Relaxed structures from a DFT study of randomly placed Cl atoms on N sites in Ta2N (P-3m1); 12.1 per 100 lattice sites, or 36% of the N sites

They can include metastable forms, forms that only their symmetry keeps from distorting, and reference structures, such as a clean host or a free molecule. Many lattices were held, and may come from another functional. Learned potentials proposed many of the starting structures, and made any amorphous part.

A periodic cell (24 Cl, 42 N and 132 Ta atoms), relaxed in PBEsol with the lattice free:
198
Lattice="-6.4208 5.4198 10.036 -11.095 -8.0425 -4.9747 3.3089 -11.0815 10.2196" pbc="T T T"
Ta -9.94 -7.264 -1.729
Ta -7.719 -5.018 -1.423
Ta -12.718 -7.208 -1.246
Ta -4.79 -4.827 -0.929
Cl -8.349 -8.318 -0.245
N -11.153 -8.027 0.037
N -12.478 -5.363 0.027
N -9.702 -10.72 0.181
N -6.413 -5.812 0.218
Cl -9.21 -5.084 0.472
Cl -5.028 -2.801 0.463
Ta -4.264 -0.639 1.335
Ta -4.714 -6.594 1.396
Ta -11.167 -6.342 1.399
Ta -1.277 -0.535 1.373
Ta -3.14 -3.916 1.464
Ta -9.902 -8.987 1.617
Ta -6.111 -9.161 1.676
Ta -7.741 -6.834 1.725
Ta -6.555 -4.278 1.711
Ta -8.53 -11.53 1.781
Ta -9.672 -3.317 2.094
Ta -12.295 -7.383 3.547
Ta -13.918 -4.523 3.478
Ta -4.495 -4.661 3.571
Ta -3.174 -1.885 3.739
Ta -4.685 0.933 3.652
Ta -7.311 -15.437 3.85
Ta -6.381 -12.593 3.824
Ta -6.348 -2.268 3.808
Ta -12.559 -2.035 3.797
Ta -10.822 -10.097 3.895
Ta -4.752 -10.012 3.863
Ta -7.888 -9.93 3.94
Ta -6.347 -7.404 3.938
Ta -3.196 -7.388 3.912
Ta -1.613 -4.656 3.863
Ta -8.096 -4.579 3.95
Ta -0.141 -1.894 3.937
Ta -9.404 -12.744 4.015
Ta -9.469 -7.287 4.023
Ta -10.997 -4.583 3.988
Cl -7.188 -0.042 3.985
Ta -9.582 -1.847 4.304
N -4.741 -2.954 4.911
N -14.215 -2.85 4.942
N -3.167 -0.05 4.892
Cl -9.468 -16.142 5.014
N -3.075 -10.945 5.016
N -1.688 -2.84 5.043
N -7.771 -13.629 5.125
N -6.343 -10.872 5.089
N -3.224 -5.62 5.131
N -10.939 -13.576 5.171
N -11.106 -8.352 5.213
N -4.713 -8.315 5.16
N -7.905 -8.226 5.234
N -1.625 -8.236 5.186
N -9.37 -10.922 5.251
N -9.522 -5.519 5.284
N -0.158 -5.529 5.258
N -11.105 -2.852 5.297
N -7.946 -2.76 5.285
Cl -4.185 -13.886 5.368
Cl -6.169 -5.43 5.377
Cl -13.246 -5.864 5.503
N -9.651 -0.094 5.494
Ta -4.769 -0.913 5.964
Ta -6.165 2.134 5.993
Ta -7.537 -17.263 6.248
Ta -3.248 -3.765 6.194
Ta -15.852 -3.448 6.219
Ta -14.273 -0.969 6.239
Ta -1.692 -0.966 6.209
Ta -3.069 1.701 6.15
Ta -4.722 -11.739 6.269
Ta 0.044 -9.062 6.327
Ta -6.282 -14.616 6.38
Ta -7.784 -11.82 6.402
Ta -6.309 -9.17 6.391
Ta -11.081 -6.531 6.415
Ta -1.642 -6.452 6.418
Ta -0.215 -3.699 6.407
Ta -12.739 -3.627 6.361
Ta -10.904 -11.855 6.479
Ta -1.574 -11.643 6.487
Ta -9.422 -9.171 6.487
Ta -3.081 -9.225 6.456
Ta -8.065 -6.531 6.494
Ta 1.401 -6.372 6.485
Ta -9.465 -3.787 6.529
Ta -6.287 -3.266 6.537
Ta -7.901 -0.824 6.51
Ta -9.278 -14.289 6.595
Ta -4.481 -6.732 6.588
Ta -12.365 -9.4 6.722
Ta -11.128 -1.223 6.725
Ta -9.953 1.511 6.785
Ta -14.385 -7.389 7.025
Ta -3.003 -14.246 7.468
Ta -5.498 0.622 8.001
Ta -3.925 -2.034 8.204
Ta -6.354 3.857 8.164
Ta -14.781 -4.949 8.29
Ta -6.039 -12.196 8.61
Ta -0.144 -7.085 8.641
Ta -7.737 -15.709 8.651
Ta -3.132 -11.648 8.725
Ta -4.819 -9.623 8.715
Ta -6.413 -7.292 8.733
Ta -4.711 -4.59 8.695
Ta -8.363 0.761 8.697
Ta -9.321 -12.607 8.828
Ta 2.002 -10.23 8.842
Ta -0.977 -9.997 8.831
Ta -12.367 -7.337 8.782
Ta -1.547 -4.655 8.811
Ta -11.082 -4.64 8.814
Ta -8.021 -4.597 8.842
Ta -6.6 -2.042 8.847
Ta -10.555 -15.571 8.896
Ta -7.877 -9.955 8.892
Ta -14.384 -9.784 8.949
Ta -9.457 -7.298 8.854
Ta -3.094 -7.267 8.946
Ta -12.628 -2.065 8.908
Ta 0.056 -12.727 8.994
Ta -11.018 -9.994 9.027
Ta -9.597 -1.977 8.981
Cl -4.325 -13.722 9.535
Cl -3.516 -0.028 9.532
Cl -11.475 -13.453 9.614
Cl -2.01 -2.404 9.636
Cl -4.871 2.51 9.639
N -1.324 -8.224 10.036
N -9.559 -5.478 10.04
N -3.177 -5.468 10.041
Cl -7.287 -13.701 10.106
N -9.355 -10.908 10.135
N -7.897 -8.135 10.077
N -4.961 -2.795 10.079
Cl -7.681 2.735 10.074
N 0.47 -10.882 10.211
N -6.265 -10.794 10.228
N -10.965 -8.218 10.191
N -4.656 -8.016 10.164
Cl -13.193 -5.421 10.152
N -11.155 -2.959 10.199
N -8.087 -2.876 10.21
N -9.548 -0.234 10.248
N -12.588 -10.821 10.272
Cl -6.369 0.106 10.303
Cl -5.965 -5.689 10.428
Cl -13.893 -8.091 10.736
Ta -2.928 -9.245 11.111
Cl -3.315 -11.624 11.195
Ta -6.22 -8.925 11.225
Ta -1.429 -6.375 11.228
Ta -3.37 -3.727 11.234
Ta -11.019 -6.427 11.338
Ta -8.093 -6.408 11.348
Ta -10.899 -11.859 11.432
Ta -9.323 -9.124 11.373
Ta -9.575 -3.805 11.449
Ta -9.273 -14.688 11.528
Ta -14.158 -11.553 11.508
Ta -6.532 -3.632 11.494
Ta -12.09 -14.697 11.623
Ta -0.019 -9.093 11.599
Ta -8.189 -1.177 11.621
Ta -8.116 -11.744 11.738
Ta -12.07 -9.245 11.824
Ta -4.161 -6.604 11.754
Ta -5.055 -1.409 11.788
Ta -5.917 1.989 11.926
Ta -5.468 -11.461 12.214
Ta -4.461 -8.98 13.379
Ta -1.915 -4.043 13.382
Ta -9.771 -7.095 13.504
Ta -6.352 -6.773 13.475
Ta -2.279 -7.462 13.62
Ta -10.646 -10.55 13.732
Ta -4.895 -4.194 13.719
Ta -7.3 -10.3 13.838
Ta -12.36 -12.91 13.904
Ta -8.038 -4.514 13.873
Ta -6.471 -1.867 14.067
Ta -5.056 0.791 14.144
Cl -7.859 -8.067 14.822
N -14.006 -13.796 15.06
N -12.281 -10.989 15.121
Cl -3.272 -5.666 15.063
N -6.323 -5.332 15.055
N -1.119 -8.32 15.163
N -4.7 -2.666 15.303
Cl -5.087 -8.353 15.591
Cl -9.055 -10.571 15.73
Ta -5.262 -6.268 16.84
